Relaxed surfaces of Rb2CaSiO4 (Pca21)

Miller indices refer to the conventional cell with roughly a = 11.7 Å, b = 5.8 Å, c = 16.6 Å. A slab's termination, or an adsorbate's site, needn't be the most stable one. Unless it was free, the lattice is the bulk crystal's, which may come from another functional.

A (012) slab (24 Ca, 96 O, 48 Rb and 24 Si atoms), relaxed in r2SCAN with the first 72 atoms held:
192
Lattice="11.6928 0 0 0 20.2742 0 0 0 30.0992" pbc="T T F"
Rb 8.903 8.527 12.178
Rb 8.637 18.664 12.178
Rb 11.628 3.424 12.407
Rb 5.912 13.561 12.407
Rb 5.781 3.282 12.61
Rb 0.065 13.419 12.61
Rb 3.056 8.146 12.72
Rb 2.79 18.283 12.72
Ca 8.842 5.108 13.478
Ca 8.697 15.245 13.478
Ca 6.006 10.126 13.602
Ca 11.534 20.263 13.602
O 9.423 0.646 13.726
Ca 0.159 10.027 13.743
O 8.117 10.783 13.726
Ca 5.687 20.164 13.743
Ca 2.996 4.859 13.832
O 4.814 6.085 13.84
O 0.085 7.832 13.826
Ca 2.851 14.996 13.832
O 1.032 16.222 13.84
O 5.762 17.969 13.826
O 8.246 3.055 14.009
O 9.293 13.192 14.009
O 1.3 1.622 14.066
O 7.41 6.671 14.078
O 4.546 11.759 14.066
O 10.129 16.808 14.078
O 3.576 0.229 14.319
O 2.27 10.366 14.319
O 10.66 5.53 14.629
O 6.879 15.667 14.629
Si 8.572 1.618 14.737
O 3.583 2.893 14.652
Si 8.967 11.755 14.737
O 2.263 13.03 14.652
Si 5.934 6.815 14.796
Si 11.605 16.952 14.796
Si 2.726 1.51 14.892
Si 3.12 11.647 14.892
Si 0.088 6.677 14.992
O 5.581 8.416 14.954
Si 5.758 16.814 14.992
O 0.266 18.553 14.954
O 7.147 0.879 15.123
O 1.564 5.952 15.1
O 10.392 11.016 15.123
O 4.283 16.089 15.1
Rb 8.852 8.552 15.897
Rb 8.687 18.689 15.897
Rb 0.118 3.364 16.034
Rb 5.728 13.501 16.034
O 9.429 1.861 16.12
Rb 5.965 3.321 16.095
O 8.11 11.998 16.12
Rb 11.574 13.458 16.095
O 5.931 6.108 16.278
Rb 3.006 8.301 16.254
O 11.608 16.245 16.278
Rb 2.841 18.438 16.254
O 11.427 7.368 16.445
O 6.112 17.505 16.445
O 2.4 1.31 16.49
O 3.446 11.447 16.49
Rb 8.903 5.173 16.947
Rb 8.637 15.31 16.947
Rb 11.628 0.071 17.177
Rb 5.912 10.208 17.177
Rb 0.065 10.065 17.38
Rb 5.781 20.202 17.38
Rb 3.056 4.792 17.489
Rb 2.79 14.929 17.489
Rb 3.085 2.15 8.303
Rb 2.762 12.287 8.303
O 5.01 10.04 8.734
O 0.836 20.177 8.734
O 8.866 4.215 8.852
Ca 8.772 8.68 8.87
O 8.673 14.352 8.852
Ca 8.767 18.817 8.87
Ca 6.384 3.794 9.16
Ca 11.155 13.931 9.16
O 6.002 1.712 9.28
Ca 11.186 3.801 9.257
O 1.566 4.592 9.282
O 11.537 11.849 9.28
Ca 6.353 13.939 9.257
O 4.28 14.729 9.282
Ca 3.402 8.759 9.453
Ca 2.445 18.896 9.453
O 4.288 4.405 9.571
O 1.559 14.542 9.571
O 10.644 9.332 9.654
O 6.895 19.469 9.654
O 8.499 6.76 9.781
O 1.611 9.898 9.802
O 9.04 16.897 9.781
O 4.235 20.035 9.802
Si 11.667 0.245 10.077
Si 5.764 0.307 10.077
Si 2.892 5.072 10.148
O 7.366 9.714 10.096
Si 0.083 10.444 10.077
Si 5.872 10.382 10.077
Si 2.954 15.209 10.148
O 10.173 19.851 10.096
O 11.503 1.868 10.244
Si 8.74 5.198 10.159
O 3.055 6.717 10.156
O 6.036 12.006 10.244
Si 8.8 15.335 10.159
O 2.792 16.855 10.156
Rb 0.269 7.096 10.823
Rb 5.577 17.233 10.823
O 7.465 4.636 11.032
O 10.099 5.01 11.049
O 10.074 14.773 11.032
O 7.44 15.147 11.049
Rb 8.623 1.782 11.082
Rb 8.917 11.919 11.082
Rb 5.841 6.82 11.192
Rb 0.005 16.957 11.192
O 5.023 9.713 11.36
O 0.823 19.85 11.36
Rb 2.877 1.651 11.645
Rb 2.97 11.788 11.645
O 5.925 0.586 11.691
O 2.638 4.568 11.699
O 11.614 10.723 11.691
O 3.209 14.705 11.699
Ca 8.89 1.915 18.323
Ca 8.649 12.052 18.323
Ca 6.165 6.63 18.406
Ca 11.374 16.767 18.406
O 7.378 3.549 18.486
O 11.163 4.503 18.465
Ca 11.659 6.681 18.546
O 10.161 13.686 18.486
O 6.377 14.64 18.465
Ca 5.88 16.818 18.546
Ca 3.022 1.538 18.573
O 8.244 7.456 18.581
Ca 2.824 11.675 18.573
O 9.295 17.593 18.581
O 9.214 9.984 18.919
O 8.326 20.122 18.919
O 4.91 2.598 18.979
O 4.61 8.107 19.002
O 0.936 12.735 18.979
O 1.236 18.244 19.002
O 2.133 6.966 19.061
O 3.713 17.103 19.061
O 1.427 2.819 19.332
O 2.469 9.631 19.338
O 4.419 12.956 19.332
O 3.377 19.768 19.338
Si 6.183 3.455 19.623
Si 8.938 8.517 19.65
Si 11.356 13.592 19.623
Si 8.601 18.654 19.65
Si 11.668 3.523 19.696
Si 3.104 8.141 19.7
Si 5.872 13.66 19.696
Si 2.742 18.278 19.7
O 10.55 2.309 19.822
O 6.989 12.446 19.822
O 5.682 5.004 19.911
O 0.164 15.141 19.911
O 10.434 7.9 20.052
O 7.105 18.037 20.052
Rb 8.952 5.096 20.577
Rb 8.587 15.233 20.577
Rb 0.49 0.191 20.703
Rb 5.356 10.328 20.703
Rb 5.64 0.246 20.774
Rb 0.207 10.383 20.774
O 6.783 2.725 20.945
Rb 3.03 4.637 20.873
O 7.957 8.71 20.949
O 10.757 12.862 20.945
Rb 2.817 14.774 20.873
O 9.582 18.848 20.949
O 0.108 4.443 21.034
O 5.738 14.58 21.034
O 3.232 7.917 21.312
O 2.615 18.054 21.312
Rb 8.9 1.2 21.673
Rb 5.816 7.075 21.716
Rb 8.64 11.337 21.673
Rb 0.031 17.212 21.716
Rb 0.626 6.937 21.86
Rb 5.22 17.074 21.86

A (010) slab (16 Ca, 64 O, 32 Rb and 16 Si atoms), relaxed in r2SCAN with the first 40 atoms held:
128
Lattice="11.6928 0 0 0 16.585 0 0 0 27.321" pbc="T T F"
O 9.429 0.856 11.643
O 8.11 9.148 11.643
O 0.085 4.421 12.162
O 5.762 12.713 12.162
O 2.4 0.618 12.262
O 3.446 8.911 12.262
O 5.581 5.548 12.749
O 0.266 13.84 12.749
O 7.41 3.616 13.036
O 10.129 11.909 13.036
O 4.814 3 13.179
O 1.032 11.292 13.179
Ca 8.842 1.993 13.444
Rb 8.852 6.201 13.442
Ca 8.697 10.285 13.444
Rb 8.687 14.494 13.442
Rb 11.628 -0.001 13.537
Si 5.934 4.147 13.541
Rb 5.912 8.292 13.537
Si 11.605 12.44 13.541
Rb 5.781 -0.001 13.785
Si 0.088 4.147 13.78
Rb 0.065 8.292 13.785
Si 5.758 12.44 13.78
Ca 2.996 1.993 13.877
Rb 3.006 6.201 13.879
Ca 2.851 10.285 13.877
Rb 2.841 14.494 13.879
O 10.66 3 14.142
O 6.879 11.292 14.142
O 1.564 3.616 14.285
O 4.283 11.909 14.285
O 11.427 5.548 14.572
O 6.112 13.84 14.572
O 8.246 0.618 15.059
O 9.293 8.911 15.059
O 5.931 4.421 15.159
O 11.608 12.713 15.159
O 3.583 0.856 15.678
O 2.263 9.148 15.678
Rb 9.248 6.927 7.742
Rb 8.291 15.22 7.742
O 1.83 3.817 7.864
O 4.017 12.109 7.864
O 10.829 3.256 8.099
Si 0.329 4.251 8.107
O 6.71 11.549 8.099
Si 5.518 12.544 8.107
Rb 3.006 6.465 8.223
Rb 2.84 14.758 8.223
Ca 3.715 2.773 8.449
Ca 2.132 11.065 8.449
O 0.098 5.763 8.508
O 5.748 14.056 8.508
O 4.967 4.201 9.347
O 0.879 12.493 9.347
O 8.054 0.635 9.366
O 9.486 8.928 9.366
O 3.215 1.11 9.746
O 2.632 9.403 9.746
Rb 8.661 3.266 9.861
Rb 8.878 11.559 9.861
O 4.477 7.528 10.227
O 1.369 15.821 10.227
O 8.068 6.786 10.265
O 9.471 15.078 10.265
Rb 0.042 1.645 10.352
Rb 5.805 9.938 10.352
Ca 5.945 5.9 10.551
Ca 11.595 14.192 10.551
Si 8.957 8.125 10.68
Si 8.582 16.417 10.68
Ca 11.688 6.178 10.822
Si 3.122 8.23 10.823
Ca 5.851 14.471 10.822
Si 2.725 16.523 10.823
Rb 5.797 1.719 10.87
Rb 0.049 10.011 10.87
O 1.96 7.087 10.987
O 3.887 15.379 10.987
Rb 2.93 4.149 11.389
Rb 2.916 12.442 11.389
O 10.268 7.642 11.567
O 7.271 15.935 11.567
O 4.422 7.642 15.754
O 1.425 15.935 15.754
Rb 8.777 4.149 15.932
Rb 8.763 12.442 15.932
O 7.806 7.087 16.334
O 9.733 15.379 16.334
Rb 11.643 1.719 16.451
Ca 5.841 6.178 16.499
Si 8.968 8.23 16.498
Rb 5.896 10.011 16.451
Ca 0.005 14.471 16.499
Si 8.571 16.523 16.498
Si 3.111 8.125 16.641
Si 2.736 16.417 16.641
Ca 0.098 5.9 16.77
Ca 5.748 14.192 16.77
Rb 5.888 1.645 16.969
Rb 11.651 9.938 16.969
O 2.222 6.786 17.056
O 10.323 7.528 17.094
O 3.625 15.078 17.056
O 7.216 15.821 17.094
Rb 2.815 3.266 17.46
Rb 3.032 11.559 17.46
O 9.061 1.11 17.575
O 8.478 9.403 17.575
O 2.207 0.635 17.955
O 10.814 4.201 17.974
O 3.639 8.928 17.955
O 6.725 12.493 17.974
O 5.945 5.763 18.813
O 11.595 14.056 18.813
Ca 9.561 2.773 18.872
Ca 7.978 11.065 18.872
Rb 8.853 6.465 19.098
Rb 8.687 14.758 19.098
O 4.983 3.256 19.222
Si 6.175 4.251 19.214
O 0.864 11.549 19.222
Si 11.364 12.544 19.214
O 7.676 3.817 19.457
O 9.863 12.109 19.457
Rb 3.402 6.927 19.579
Rb 2.444 15.22 19.579

A (012) slab (24 Ca, 96 O, 48 Rb and 24 Si atoms), relaxed in r2SCAN with the first 72 atoms held:
192
Lattice="11.6928 0 0 0 20.2742 0 0 0 30.2087" pbc="T T F"
Rb 8.903 5.173 12.287
Rb 8.637 15.31 12.287
Rb 11.628 0.071 12.517
Rb 5.912 10.208 12.517
Rb 0.065 10.065 12.72
Rb 5.781 20.202 12.72
Rb 3.056 4.792 12.829
Rb 2.79 14.929 12.829
Ca 8.842 1.755 13.587
Ca 8.697 11.892 13.587
Ca 6.006 6.773 13.712
Ca 11.534 16.91 13.712
O 8.117 7.43 13.835
O 9.423 17.567 13.835
Ca 2.996 1.506 13.942
O 4.814 2.731 13.95
O 0.085 4.479 13.935
Ca 0.159 6.674 13.852
Ca 2.851 11.643 13.942
O 1.032 12.868 13.95
O 5.762 14.616 13.935
Ca 5.687 16.811 13.852
O 9.293 9.838 14.118
O 8.246 19.975 14.118
O 7.41 3.318 14.187
O 4.546 8.406 14.175
O 10.129 13.455 14.187
O 1.3 18.543 14.175
O 2.27 7.012 14.429
O 3.576 17.149 14.429
O 10.66 2.177 14.738
O 6.879 12.314 14.738
Si 8.967 8.402 14.847
O 2.263 9.676 14.761
Si 8.572 18.539 14.847
O 3.583 19.813 14.761
Si 5.934 3.462 14.906
Si 11.605 13.599 14.906
Si 3.12 8.294 15.001
Si 2.726 18.431 15.001
Si 0.088 3.324 15.102
O 5.581 5.062 15.064
Si 5.758 13.461 15.102
O 0.266 15.199 15.064
O 1.564 2.599 15.21
O 10.392 7.663 15.232
O 4.283 12.736 15.21
O 7.147 17.8 15.232
Rb 8.852 5.198 16.007
Rb 8.687 15.336 16.007
Rb 0.118 0.01 16.143
Rb 5.728 10.147 16.143
O 8.11 8.644 16.229
Rb 11.574 10.104 16.205
O 9.429 18.781 16.229
Rb 5.965 20.241 16.205
O 5.931 2.754 16.387
Rb 3.006 4.947 16.364
O 11.608 12.891 16.387
Rb 2.841 15.085 16.364
O 11.427 4.014 16.555
O 3.446 8.094 16.599
O 6.112 14.151 16.555
O 2.4 18.231 16.599
Rb 8.903 1.82 17.057
Rb 8.637 11.957 17.057
Rb 5.912 6.854 17.286
Rb 11.628 16.992 17.286
Rb 0.065 6.712 17.489
Rb 5.781 16.849 17.489
Rb 3.056 1.439 17.599
Rb 2.79 11.576 17.599
Rb 6.287 3.625 8.177
Rb 2.951 18.05 8.198
Rb 3.258 8.417 8.499
Ca 9.204 5.22 8.808
O 8.677 10.867 8.759
O 8.909 3.103 8.854
Ca 8.828 15.297 8.986
O 1.084 16.101 8.999
O 4.704 5.855 9.052
O 0.289 7.927 9.14
Ca 0.427 0.339 9.152
Ca 5.424 0.282 9.237
Ca 11.601 10.081 9.195
Ca 2.821 14.864 9.171
O 5.637 18.429 9.245
Ca 2.97 4.51 9.336
Ca 6.553 10.28 9.331
O 3.07 0.18 9.35
O 1.656 2.428 9.364
O 4.603 11.25 9.525
O 7.315 5.857 9.608
O 1.948 10.704 9.57
O 10.111 0.828 9.723
O 7.365 1.123 9.747
O 4.256 2.493 9.833
O 5.943 8.19 9.782
O 7.022 16.133 9.793
O 10.264 16.6 9.85
Si 8.845 1.856 9.923
O 9.079 13.366 9.903
O 4.34 16.192 9.898
O 0.471 18.553 9.868
Si 5.872 6.559 10.006
Si 2.881 1.626 10.105
Si 9.005 11.743 10.103
Si 0.158 16.937 10.076
O 10.674 5.801 10.172
Si 5.719 17.062 10.16
O 1.647 5.891 10.322
Si 0.269 6.801 10.331
Si 3.175 11.515 10.312
O 2.85 13.131 10.357
O 10.417 11.177 10.715
Rb 8.647 18.727 10.717
Rb 5.766 13.631 11.065
O 7.785 11.408 11.172
Rb 11.646 3.428 11.31
Rb 8.958 8.47 11.307
Rb 0.049 13.55 11.297
O 8.947 2.421 11.461
Rb 6.206 3.408 11.588
O 5.535 6.219 11.58
O 0.578 16.491 11.603
O 2.521 1.395 11.683
O 5.812 17.523 11.73
Rb 2.839 18.347 11.687
O 0.102 7.543 11.78
Rb 3.027 8.213 11.8
O 3.341 11.018 11.858
Ca 8.799 8.655 18.369
O 10.915 0.917 18.473
Ca 6.15 3.264 18.542
O 10.167 10.508 18.522
Ca 11.367 13.311 18.546
Ca 9.133 18.984 18.482
O 9.266 14.119 18.574
O 7.373 0.023 18.682
O 8.224 4.065 18.668
Ca 2.779 8.376 18.713
Ca 5.894 13.624 18.704
Ca 2.976 18.505 18.703
Ca 11.623 3.18 18.773
O 6.335 11.447 18.826
O 4.725 19.847 18.766
O 9.305 6.551 18.86
O 9.053 16.8 18.898
O 0.752 9.21 18.972
O 3.677 13.788 19.043
O 1.193 14.888 18.99
O 2.092 3.691 19.067
O 4.589 4.74 19.056
O 6.774 8.807 19.195
O 3.359 16.424 19.24
O 4.306 9.775 19.425
O 1.267 19.681 19.44
O 2.511 6.328 19.517
Si 8.778 15.319 19.602
Si 6.042 0.025 19.676
Si 8.934 5.167 19.696
Si 5.905 10.115 19.71
Si 11.326 10.229 19.669
Si 2.7 14.964 19.675
Si 11.585 0.227 19.829
Si 3.093 4.797 19.774
O 7.143 15.152 19.832
O 0.329 11.681 20.014
O 5.819 1.625 20.095
O 10.388 4.496 20.16
O 10.444 19.452 20.374
Rb 8.865 1.759 20.713
Rb 0.175 17.014 20.745
O 0.212 1.502 20.792
Rb 5.236 7.037 20.807
Rb 0.014 7.066 20.847
Rb 8.521 12.019 20.76
O 10.56 9.507 20.911
O 6.236 19.305 20.938
Rb 3.065 1.363 20.959
O 7.932 5.482 20.95
O 9.639 15.216 20.992
Rb 3.475 11.89 21.172
O 6.194 10.344 21.289
O 2.601 14.835 21.292
Rb 5.123 16.549 21.318
O 3.245 4.472 21.368
Rb 8.45 17.886 21.592
Rb 8.243 8.334 21.691
Rb 5.855 3.805 21.809
Rb 0.18 13.721 21.859
Rb 0.638 3.782 22.024

A (101) slab (16 Ca, 64 O, 32 Rb and 16 Si atoms), relaxed in r2SCAN with the first 68 atoms held:
128
Lattice="5.8305 0 0 0 20.2925 0 0 0 34.8974" pbc="T T F"
Rb 2.584 8.451 12.613
Rb 0.124 3.332 12.728
Rb 0.124 13.553 12.835
Rb 3.247 18.751 12.83
O 3.561 4.544 13.545
O 5.206 9.658 13.587
O 5.349 0.322 13.667
O 3.278 16.061 13.764
Rb 5.612 6.715 13.899
Rb 2.953 11.783 13.858
Rb 0.218 16.956 14.033
Rb 2.953 1.773 14.052
O 2.552 6.668 14.832
Si 2.821 5.052 14.93
O 1.399 4.246 15.1
Si 5.711 10.075 15.099
O 2.018 14.12 15.125
Si 5.711 0.03 15.243
O 1.499 9.853 15.26
Si 3.009 15.426 15.253
O 5.349 11.658 15.354
O 1.499 20.097 15.398
O 4.919 18.974 15.761
O 4.432 14.996 15.955
O 5.206 1.314 16.144
O 3.813 4.734 16.203
Ca 2.829 8.381 16.206
O 4.919 9.134 16.196
O 2.269 16.56 16.197
Ca 0.217 13.529 16.26
Ca 5.614 3.466 16.378
Ca 2.829 18.711 16.467
Rb 3.247 11.82 17.391
Rb 5.706 6.701 17.507
Rb 2.584 1.827 17.608
Rb 5.706 16.922 17.613
O 2.269 7.912 18.323
O 0.482 3.691 18.445
O 0.625 13.027 18.366
O 2.552 19.43 18.543
Rb 2.878 15.152 18.636
Rb 0.218 10.083 18.677
Rb 5.612 0.032 18.812
Rb 2.878 5.142 18.83
O 3.278 10.036 19.61
Si 3.009 8.421 19.709
O 4.432 7.615 19.878
Si 0.12 13.444 19.878
O 3.813 17.489 19.903
Si 0.12 3.399 20.022
O 4.332 13.222 20.038
Si 2.821 18.794 20.031
O 0.482 15.027 20.133
O 4.332 3.173 20.177
O 0.911 2.05 20.54
O 1.399 18.364 20.733
O 0.625 4.683 20.922
O 2.018 8.103 20.981
Ca 3.001 11.75 20.985
O 0.911 12.503 20.974
Ca 5.614 16.898 21.038
O 3.561 19.929 20.975
Ca 3.001 1.787 21.245
Ca 0.217 6.835 21.157
Rb 2.584 15.189 22.169
Rb 0.124 10.069 22.285
Rb 0.124 -0.002 22.391
Rb 3.247 5.196 22.387
Rb 5.796 20.084 8.055
Rb 3.334 5.482 8.163
Rb 2.396 15.332 8.4
O 0.392 6.184 8.735
O 2.171 1.1 8.826
O 0.417 17.367 8.787
Rb 2.609 8.873 8.991
O 2.509 12.719 9.037
Rb 0.301 3.353 9.256
Rb 5.538 13.091 9.331
Rb 2.88 18.709 9.35
O 3.274 3.314 9.984
Si 2.994 1.686 10.115
O 4.442 0.896 10.273
Si 0.051 6.642 10.268
Si 0.105 17.009 10.356
O 4.238 6.601 10.542
O 3.747 10.789 10.503
Si 2.738 12.094 10.52
O 0.587 8.157 10.626
O 4.324 16.768 10.613
O 0.934 15.655 10.828
O 1.31 11.626 11.208
O 0.796 5.575 11.311
O 0.635 18.282 11.291
Ca 2.966 5.013 11.447
Ca 5.593 10.048 11.434
O 2.061 1.425 11.459
O 3.457 13.241 11.485
Ca 0.24 0.145 11.59
Ca 2.983 15.38 11.693
O 5.372 6.987 23.178
Rb 2.942 18.249 23.247
O 5.74 16.825 23.26
O 3.057 2.696 23.46
O 3.745 10.776 23.544
Rb 5.752 13.503 23.546
Rb 0.068 3.476 23.603
O 2.721 13.225 23.747
O 2.163 0.255 24.188
Rb 2.589 8.136 24.195
Si 2.804 11.749 24.468
Si 3.04 1.559 24.653
O 1.303 11.138 24.681
Si 5.488 6.673 24.786
Si 0.191 16.749 24.894
O 4.575 1.125 25.001
O 1.052 5.836 25.056
O 1.649 16.019 25.142
O 4.236 5.675 25.158
O 5.414 8.148 25.511
Ca 5.234 10.326 25.501
O 4.799 15.856 25.55
Ca 3.139 14.431 25.621
O 0.222 18.278 25.551
Ca 0.575 0.254 25.713
Ca 2.575 4.471 25.716
O 2.179 2.174 25.924
O 3.643 12.044 25.859
Rb 3.279 17.956 26.517

A (001) slab (8 Ca, 32 O, 16 Rb and 8 Si atoms), relaxed in r2SCAN with the first 32 atoms held:
64
Lattice="5.8305 0 0 0 11.6928 0 0 0 32.5174" pbc="T T F"
O 5.349 1.032 13.073
O 0.482 6.879 13.073
O 0.625 4.283 13.69
O 5.206 10.129 13.69
Rb 3.247 2.79 14.115
Rb 2.584 8.637 14.115
Si 0.12 5.758 14.221
Si 5.711 11.605 14.221
O 4.332 5.762 14.494
O 1.499 11.608 14.494
O 4.919 0.266 15.621
O 0.911 6.112 15.621
Ca 3.001 5.687 16.243
Ca 2.829 11.534 16.243
Rb 0.218 2.841 16.275
Rb 5.612 8.687 16.275
O 3.278 3.576 16.851
O 2.552 9.423 16.851
O 2.269 1.3 17.845
O 3.561 7.147 17.845
Si 3.009 2.726 18.228
Si 2.821 8.572 18.228
Rb 0.124 5.781 18.365
Rb 5.706 11.628 18.365
O 4.432 2.4 18.984
O 1.399 8.246 18.984
O 2.018 3.583 19.222
O 3.813 9.429 19.222
Rb 2.878 0.118 20.402
Ca 0.217 2.996 20.359
Rb 2.953 5.965 20.402
Ca 5.614 8.842 20.359
Rb 5.638 9.513 8.446
Rb 5.504 2.396 8.477
O 2.962 3.632 8.457
Ca 2.191 5.79 8.72
O 3.643 7.375 8.825
O 2.785 9.934 9.231
Si 2.85 8.45 9.835
Si 2.609 3.233 10.024
O 1.338 7.767 10.03
O 1.697 1.925 10.335
O 1.588 4.481 10.428
Rb 5.23 5.903 10.549
O 4.009 3.244 10.896
O 3.663 8.423 11.28
Rb 3.049 11.574 11.669
Ca 0.186 2.803 11.941
Ca 5.693 8.703 12.06
Rb 2.742 5.815 12.365
O 5.737 5.04 21.291
O 0.084 10.809 21.287
O 4.68 7.451 21.934
O 0.849 1.529 22.108
Rb 2.747 9.217 22.141
Si 5.768 6.273 22.385
O 1.365 7.09 22.38
Si 0.029 0.143 22.541
O 4.313 0.425 22.991
Ca 2.416 1.149 23.63
O 0.961 11.262 23.788
Rb 2.779 5.416 23.87
O 5.456 5.816 23.922
Rb 5.738 8.644 24.311
